Relaxed surfaces of Sc2CF (I41/amd)

Miller indices refer to the conventional cell with roughly a = 4.5 Å, c = 9.5 Å. A slab's termination, or an adsorbate's site, needn't be the most stable one. Unless it was free, the lattice is the bulk crystal's, which may come from another functional.

A (101) slab with F4Sc2 beyond the crystal's formula (C12F16Sc26), relaxed in r2SCAN:
54
Lattice="5.8189 0 0 -2.1801 8.4532 0 0 0 28.5609" pbc="T T F"
Sc 4.759 0.453 7.575
F 0.208 2.09 7.682
F 2.329 6.85 7.683
Sc 2.152 1.628 8.656
F -1.067 7.902 8.745
F 3.08 3.741 8.758
Sc 3.951 5.782 8.802
C 4.034 0.768 9.583
Sc -0.699 2.841 9.577
Sc 1.083 7.012 9.572
C -0.037 5.031 9.702
C 1.139 2.026 10.612
Sc 1.835 4.214 10.55
C 2.924 6.245 10.649
Sc -2.124 8.437 10.611
Sc 2.963 1.233 11.603
F 3.995 3.288 11.676
Sc -1.049 5.455 11.66
F -0.016 7.525 11.672
F 5.098 0.311 12.743
F 1.092 4.54 12.711
Sc 0.344 2.364 12.788
Sc 2.142 6.586 12.811
C 2.187 1.565 13.747
Sc 3.245 3.611 13.84
C 3.987 5.795 13.771
Sc -0.754 7.841 13.849
Sc 4.024 0.77 14.712
Sc 0.025 5.001 14.721
C -0.716 2.816 14.79
C 1.083 7.046 14.813
Sc 1.129 2.025 15.75
Sc 2.927 6.248 15.773
F -1.828 8.301 15.818
F 2.178 4.072 15.85
F 3.286 1.086 16.889
Sc 4.319 3.157 16.901
F -0.725 5.324 16.885
Sc 0.307 7.379 16.958
C 0.346 2.367 17.912
C 2.132 6.586 17.949
Sc 5.395 0.175 17.95
Sc 1.435 4.397 18.01
C 3.307 3.581 18.859
Sc 2.187 1.6 18.989
Sc 3.969 5.771 18.984
C -0.764 7.844 18.978
F 4.338 0.71 19.816
Sc -0.68 2.829 19.759
F 0.19 4.871 19.803
Sc 1.118 6.983 19.905
F 0.941 1.762 20.878
F 3.062 6.522 20.879
Sc -1.489 8.159 20.986

A (101) slab with F2 beyond the crystal's formula (C6F8Sc12), relaxed in r2SCAN:
26
Lattice="4.6016 0 0 -2.3008 5.3448 0 0 0 28.3985" pbc="T T F"
F 0 4.908 7.639
Sc 2.301 1.391 8.684
F 0 1.455 8.671
Sc 0 3.694 9.281
C 2.301 3.368 9.625
Sc 0 0.044 10.462
C 2.301 0.256 10.523
Sc 2.301 2.237 11.567
F 0 2.345 11.655
F 2.301 4.549 12.591
Sc 0 4.709 12.716
C 2.301 1.372 13.674
Sc 0 1.551 13.767
Sc 2.301 3.393 14.631
C 0 3.571 14.725
Sc 2.301 0.235 15.682
F 0 0.394 15.808
F 2.301 2.598 16.744
Sc 0 2.706 16.831
C 0 4.687 17.875
Sc 2.301 4.899 17.937
C 0 1.575 18.774
Sc 2.301 1.249 19.117
F 2.301 3.489 19.727
Sc 0 3.553 19.715
F 2.301 0.036 20.759

A (101) slab with F2Sc2 beyond the crystal's formula (C12F14Sc26), relaxed in r2SCAN:
52
Lattice="5.8189 0 0 -2.1801 8.4532 0 0 0 28.5609" pbc="T T F"
F 2.38 6.769 7.617
Sc 5.032 0.336 7.705
F 0.219 2.162 7.664
Sc 2.126 1.602 8.692
F 3.093 3.709 8.747
Sc 3.969 5.799 8.764
Sc 1.087 7.013 9.486
C 4.04 0.782 9.563
Sc -0.696 2.834 9.59
C -0.014 5.031 9.706
Sc 1.85 4.219 10.541
C 1.133 2.044 10.634
C 2.933 6.238 10.646
Sc -2.091 8.42 10.604
Sc 2.956 1.211 11.588
Sc -1.045 5.476 11.637
F 4.03 3.274 11.681
F 0.02 7.507 11.761
F 5.075 0.316 12.735
F 1.076 4.551 12.712
Sc 0.352 2.365 12.786
Sc 2.138 6.584 12.802
C 2.189 1.566 13.75
Sc 3.246 3.61 13.83
C 3.994 5.792 13.769
Sc -0.754 7.842 13.852
Sc 4.024 0.77 14.709
Sc 0.024 5.002 14.731
C -0.724 2.82 14.792
C 1.081 7.045 14.811
Sc 1.132 2.028 15.759
F 2.194 4.061 15.849
Sc 2.918 6.247 15.775
F -1.804 8.296 15.826
F 3.25 1.105 16.8
Sc 4.315 3.136 16.923
F -0.76 5.338 16.88
Sc 0.314 7.401 16.972
C 0.338 2.374 17.914
C 2.137 6.568 17.927
Sc 5.361 0.192 17.956
Sc 1.42 4.393 18.02
C 3.285 3.581 18.855
Sc 3.966 5.778 18.971
C -0.77 7.83 18.998
Sc 2.183 1.599 19.075
Sc -0.699 2.813 19.797
F 0.177 4.903 19.814
Sc 1.144 7.01 19.869
F 0.89 1.843 20.944
F 3.051 6.45 20.897
Sc -1.761 8.276 20.856

A (101) slab with Sc2 beyond the crystal's formula (C6F6Sc14), relaxed in r2SCAN:
26
Lattice="4.6016 0 0 -2.3008 5.3448 0 0 0 28.5609" pbc="T T F"
F 0 4.658 7.585
Sc 2.301 4.381 7.662
Sc 2.301 1.26 8.691
C 2.301 3.37 9.52
Sc 0 3.513 9.603
Sc 0 0.072 10.536
C 2.301 0.203 10.676
Sc 2.301 2.22 11.567
F 0 2.467 11.776
F 2.301 4.503 12.737
Sc 0 4.726 12.791
C 2.301 1.392 13.762
Sc 0 1.564 13.822
Sc 2.301 3.379 14.739
C 0 3.552 14.799
Sc 2.301 0.218 15.77
F 0 0.44 15.824
F 2.301 2.476 16.785
Sc 0 2.723 16.994
C 0 4.74 17.885
Sc 2.301 4.871 18.025
Sc 2.301 1.431 18.958
C 0 1.574 19.041
Sc 0 3.684 19.87
Sc 0 0.562 20.899
F 2.301 0.285 20.976

A (101) slab with C2Sc4 beyond the crystal's formula (C12F10Sc24), relaxed in r2SCAN:
46
Lattice="5.8189 0 0 -2.1801 8.4532 0 0 0 26.3218" pbc="T T F"
F -0.841 7.873 7.544
F 3.141 3.662 7.622
Sc 2.249 1.537 7.67
Sc 4.078 5.756 7.658
C 3.985 0.797 8.586
Sc 5.042 2.834 8.608
C -0.016 5.012 8.578
Sc 1.007 7.087 8.641
Sc 1.851 4.226 9.378
C 2.968 6.226 9.442
Sc -2.11 8.411 9.393
C 1.129 2.034 9.453
Sc 2.976 1.152 10.571
F 4.1 3.244 10.608
Sc -0.988 5.511 10.561
F 5.09 0.356 11.622
F 1.104 4.495 11.61
Sc 2.137 6.61 11.644
Sc 0.342 2.347 11.675
C 2.162 1.587 12.646
Sc 3.238 3.607 12.723
C 3.987 5.784 12.656
Sc -0.756 7.848 12.669
Sc 0.032 5.005 13.599
Sc 4.026 0.764 13.653
C -0.717 2.828 13.666
C 1.108 7.025 13.676
Sc 2.928 6.265 14.646
Sc 1.133 2.002 14.677
F 2.166 4.116 14.712
F -1.82 8.256 14.7
F -0.83 5.368 15.714
Sc 4.258 3.101 15.761
Sc 0.295 7.46 15.751
Sc 5.38 0.201 16.929
C 0.302 2.386 16.88
Sc 1.419 4.386 16.944
C 2.141 6.578 16.868
Sc 2.263 1.525 17.681
C 3.286 3.6 17.744
Sc 4.047 5.778 17.713
C -0.715 7.815 17.735
Sc 5.011 2.856 18.664
F 0.13 4.95 18.7
Sc 1.021 7.075 18.652
F 4.112 0.739 18.778

A (101) slab with F2Sc4 beyond the crystal's formula (C12F14Sc28), relaxed in r2SCAN:
54
Lattice="5.8189 0 0 -2.1801 8.4532 0 0 0 28.5609" pbc="T T F"
Sc 4.774 0.466 7.621
F 0.243 2.295 7.595
F 2.141 6.711 7.614
Sc 0.956 4.552 7.69
F -1.353 8.085 8.541
Sc 2.08 1.662 8.685
Sc 3.876 5.803 8.694
C -0.014 5.035 9.525
C 3.996 0.775 9.556
Sc 5.032 2.864 9.62
Sc 1.077 7.03 9.634
Sc 1.887 4.189 10.537
Sc -2.161 8.449 10.557
C 1.088 2.006 10.677
C 2.928 6.281 10.666
Sc 2.949 1.24 11.581
Sc -1.049 5.458 11.573
F 0.057 7.493 11.731
F 4.027 3.274 11.76
F 5.052 0.333 12.74
Sc 0.337 2.362 12.792
F 1.103 4.532 12.767
Sc 2.166 6.58 12.792
C 2.182 1.563 13.77
Sc 3.246 3.616 13.825
C 4.012 5.791 13.764
Sc -0.74 7.83 13.824
Sc 4.01 0.782 14.737
Sc 0.024 4.996 14.736
C 5.077 2.821 14.797
C 1.088 7.049 14.791
Sc 1.104 2.032 15.769
F 2.167 4.08 15.794
Sc 2.934 6.25 15.769
F -1.782 8.279 15.821
F 3.213 1.119 16.83
F -0.757 5.338 16.801
Sc 4.319 3.154 16.988
Sc 0.321 7.372 16.98
C 0.343 2.331 17.895
C 2.182 6.606 17.884
Sc 5.432 0.163 18.003
Sc 1.383 4.423 18.024
Sc 2.193 1.582 18.926
Sc 4.057 5.747 18.941
C 3.285 3.577 19.036
C -0.726 7.837 19.005
Sc -0.606 2.809 19.867
Sc 1.19 6.95 19.876
F 4.623 0.527 20.02
F 1.129 1.901 20.947
Sc 2.314 4.06 20.87
Sc -1.504 8.146 20.94
F 3.027 6.316 20.966
